Relaxed surfaces of Au2Cr3Ir2 (P2/m)

Miller indices refer to the conventional cell with roughly a = 4.8 Å, b = 2.8 Å, c = 15.7 Å, beta = 90.3°. A slab's termination, or an adsorbate's site, needn't be the most stable one. Unless it was free, the lattice is the bulk crystal's, which may come from another functional.

A (001) slab (8 Au, 12 Cr and 8 Ir atoms), relaxed in r2SCAN with the first 12 atoms held:
28
Lattice="5.488 0 0 -2.6466 4.8077 0 0 0 27.6192" pbc="T T F"
Ir 1.505 0.732 11.519
Cr 4.205 0.758 11.531
Ir 2.926 3.136 11.519
Cr 0.137 3.162 11.531
Cr 2.799 1.589 13.645
Cr -1.269 3.993 13.645
Ir 0.011 1.615 13.657
Ir 1.431 4.019 13.657
Ir 1.515 0.726 15.738
Ir 2.936 3.13 15.738
Cr 4.237 0.739 15.761
Cr 0.17 3.143 15.761
Au 1.483 0.745 7.061
Au 2.903 3.149 7.061
Cr 4.203 0.76 7.265
Cr 0.136 3.163 7.265
Cr 2.742 1.623 9.383
Cr -1.326 4.027 9.383
Ir -0.003 1.624 9.46
Ir 1.417 4.028 9.46
Au 0.046 1.594 18.011
Cr 2.796 1.591 17.963
Cr -1.271 3.995 17.963
Au 1.467 3.998 18.011
Au 2.673 0.042 20.409
Au 4.094 2.446 20.409
Au 5.434 0.032 20.542
Au 1.366 2.436 20.542

A (001) slab (8 Au, 12 Cr and 8 Ir atoms), relaxed in RPBE with the first 12 atoms held:
28
Lattice="5.5402 0 0 -2.7142 4.8298 0 0 0 27.6862" pbc="T T F"
Au 1.517 2.354 5.779
Au -2.61 4.769 5.779
Au -1.237 2.345 5.988
Au 0.176 4.76 5.988
Au 1.397 0.804 8.399
Au 2.81 3.219 8.399
Cr 4.157 0.809 8.491
Cr 0.03 3.224 8.491
Cr 2.75 1.633 10.672
Ir -0.063 1.657 10.698
Cr -1.377 4.048 10.672
Ir 1.35 4.072 10.698
Ir 1.476 0.757 12.782
Cr 4.169 0.802 12.793
Cr 0.042 3.217 12.793
Ir 2.889 3.172 12.782
Ir -0.038 1.643 14.901
Cr 2.825 1.589 14.884
Cr -1.303 4.004 14.884
Ir 1.375 4.058 14.901
Ir 1.506 0.74 16.951
Cr 4.256 0.751 17.035
Cr 0.129 3.166 17.035
Ir 2.919 3.155 16.951
Cr 2.831 1.585 19.128
Cr -1.296 4 19.128
Au 0.029 1.604 19.392
Au 1.442 4.019 19.392

A (001) slab with CO added as an adsorbate (24 Au, 1 C, 36 Cr, 24 Ir and 1 O atoms, net moment 1 μB), relaxed in RPBE with the first 36 atoms held:
86
Lattice="-8.2544 4.8298 0 -0.1118 -9.6596 0 0 0 27.6862" pbc="T T F"
Au -2.722 -4.891 5.779
Au -6.849 -2.476 5.779
Au -1.309 -2.476 5.779
Au -5.436 -0.061 5.779
Au -4.023 2.354 5.779
Au -8.15 4.769 5.779
Au -1.349 -7.315 5.988
Au -5.476 -4.9 5.988
Au -4.063 -2.485 5.988
Au -8.19 -0.07 5.988
Au -2.65 -0.07 5.988
Au -6.777 2.345 5.988
Au -2.842 -6.441 8.399
Au -6.97 -4.026 8.399
Au -1.429 -4.026 8.399
Au -5.557 -1.611 8.399
Au -4.144 0.804 8.399
Au -8.271 3.219 8.399
Cr -0.082 -6.435 8.491
Cr -4.209 -4.021 8.491
Cr -2.796 -1.606 8.491
Cr -6.923 0.809 8.491
Cr -1.383 0.809 8.491
Cr -5.51 3.224 8.491
Ir -0.174 -8.002 10.698
Ir -4.302 -5.587 10.698
Cr -1.489 -5.612 10.672
Cr -5.616 -3.197 10.672
Ir -2.889 -3.172 10.698
Cr -0.076 -3.197 10.672
Ir -7.016 -0.757 10.698
Cr -4.203 -0.782 10.672
Ir -1.476 -0.757 10.698
Cr -2.79 1.633 10.672
Ir -5.603 1.657 10.698
Cr -6.918 4.048 10.672
Ir -2.765 -6.487 12.783
Ir -6.891 -4.073 12.784
Ir -1.352 -4.073 12.783
Cr -4.198 -4.028 12.791
Ir -5.478 -1.658 12.784
Cr -8.327 -1.612 12.791
Cr -2.786 -1.612 12.791
Cr -6.913 0.804 12.791
Ir -4.066 0.757 12.783
Cr -1.374 0.802 12.791
Ir -8.193 3.173 12.783
Cr -5.5 3.217 12.791
Cr -2.83 -8.067 14.882
Ir -0.153 -8.017 14.898
Cr -1.419 -5.655 14.887
Ir -4.278 -5.604 14.9
Cr -5.545 -3.241 14.885
Ir -2.864 -3.187 14.9
Ir -6.994 -0.771 14.898
Cr -4.129 -0.825 14.884
Ir -1.453 -0.771 14.9
Cr -8.262 1.586 14.882
Ir -5.581 1.642 14.9
Cr -6.846 4.001 14.884
Ir -6.868 -4.092 16.95
Ir -5.451 -1.672 16.949
Ir -2.735 -6.505 16.967
Cr -4.114 -4.078 17.028
Ir -1.323 -4.092 16.967
Cr -8.241 -1.664 17.026
Cr -2.703 -1.662 17.035
Ir -4.035 0.747 16.954
Cr -6.831 0.755 17.031
Cr -1.292 0.752 17.031
Ir -8.171 3.148 16.954
Cr -5.417 3.167 17.035
Cr -2.816 -8.049 19.134
Cr -1.44 -5.641 19.147
Cr -5.542 -3.244 19.121
Cr -4.131 -0.818 19.128
Cr -8.273 1.562 19.134
Cr -6.853 3.998 19.127
Au -4.237 -5.634 19.375
Au -8.334 -3.231 19.361
Au -2.82 -3.21 19.375
Au -6.919 -0.817 19.361
Au -1.395 -0.807 19.388
Au -5.524 1.608 19.388
C -1.412 -5.631 21.099
O -1.403 -5.623 22.261

A (001) slab (24 Au, 36 Cr and 24 Ir atoms), relaxed in RPBE with the first 36 atoms held:
84
Lattice="-8.2544 4.8298 0 -0.1118 -9.6596 0 0 0 27.6862" pbc="T T F"
Au -2.722 -4.891 5.779
Au -6.849 -2.476 5.779
Au -1.309 -2.476 5.779
Au -5.436 -0.061 5.779
Au -4.023 2.354 5.779
Au -8.15 4.769 5.779
Au -1.349 -7.315 5.988
Au -5.476 -4.9 5.988
Au -4.063 -2.485 5.988
Au -8.19 -0.07 5.988
Au -2.65 -0.07 5.988
Au -6.777 2.345 5.988
Au -2.842 -6.441 8.399
Au -6.97 -4.026 8.399
Au -1.429 -4.026 8.399
Au -5.557 -1.611 8.399
Au -4.144 0.804 8.399
Au -8.271 3.219 8.399
Cr -0.082 -6.435 8.491
Cr -4.209 -4.021 8.491
Cr -2.796 -1.606 8.491
Cr -6.923 0.809 8.491
Cr -1.383 0.809 8.491
Cr -5.51 3.224 8.491
Ir -0.174 -8.002 10.698
Ir -4.302 -5.587 10.698
Cr -1.489 -5.612 10.672
Cr -5.616 -3.197 10.672
Ir -2.889 -3.172 10.698
Cr -0.076 -3.197 10.672
Ir -7.016 -0.757 10.698
Cr -4.203 -0.782 10.672
Ir -1.476 -0.757 10.698
Cr -2.79 1.633 10.672
Ir -5.603 1.657 10.698
Cr -6.918 4.048 10.672
Ir -2.765 -6.487 12.784
Ir -6.892 -4.072 12.784
Ir -1.352 -4.072 12.784
Cr -4.198 -4.027 12.792
Ir -5.478 -1.657 12.784
Cr -8.325 -1.612 12.792
Cr -2.785 -1.612 12.792
Cr -6.912 0.803 12.792
Ir -4.065 0.758 12.784
Cr -1.372 0.803 12.792
Ir -8.193 3.173 12.784
Cr -5.499 3.218 12.792
Ir -0.153 -8.014 14.901
Cr -1.417 -5.654 14.883
Ir -4.28 -5.6 14.901
Cr -5.544 -3.24 14.884
Ir -2.868 -3.185 14.901
Ir -6.994 -0.77 14.901
Cr -4.131 -0.825 14.884
Ir -1.455 -0.77 14.901
Cr -8.258 1.59 14.883
Ir -5.581 1.645 14.901
Cr -2.718 1.59 14.884
Cr -6.845 4.005 14.883
Ir -2.737 -6.503 16.949
Ir -6.864 -4.088 16.949
Ir -1.324 -4.088 16.949
Ir -5.451 -1.673 16.949
Ir -4.038 0.742 16.949
Ir -8.165 3.156 16.949
Cr -4.114 -4.076 17.036
Cr -8.242 -1.661 17.036
Cr -2.702 -1.661 17.036
Cr -6.829 0.754 17.035
Cr -1.289 0.754 17.036
Cr -5.416 3.169 17.036
Cr -1.415 -5.654 19.129
Cr -5.543 -3.24 19.129
Cr -4.13 -0.825 19.129
Cr -8.257 1.589 19.13
Cr -2.717 1.59 19.129
Cr -6.844 4.003 19.129
Au -4.218 -5.636 19.393
Au -8.345 -3.221 19.392
Au -2.806 -3.221 19.394
Au -6.932 -0.806 19.393
Au -1.393 -0.806 19.394
Au -5.52 1.608 19.393
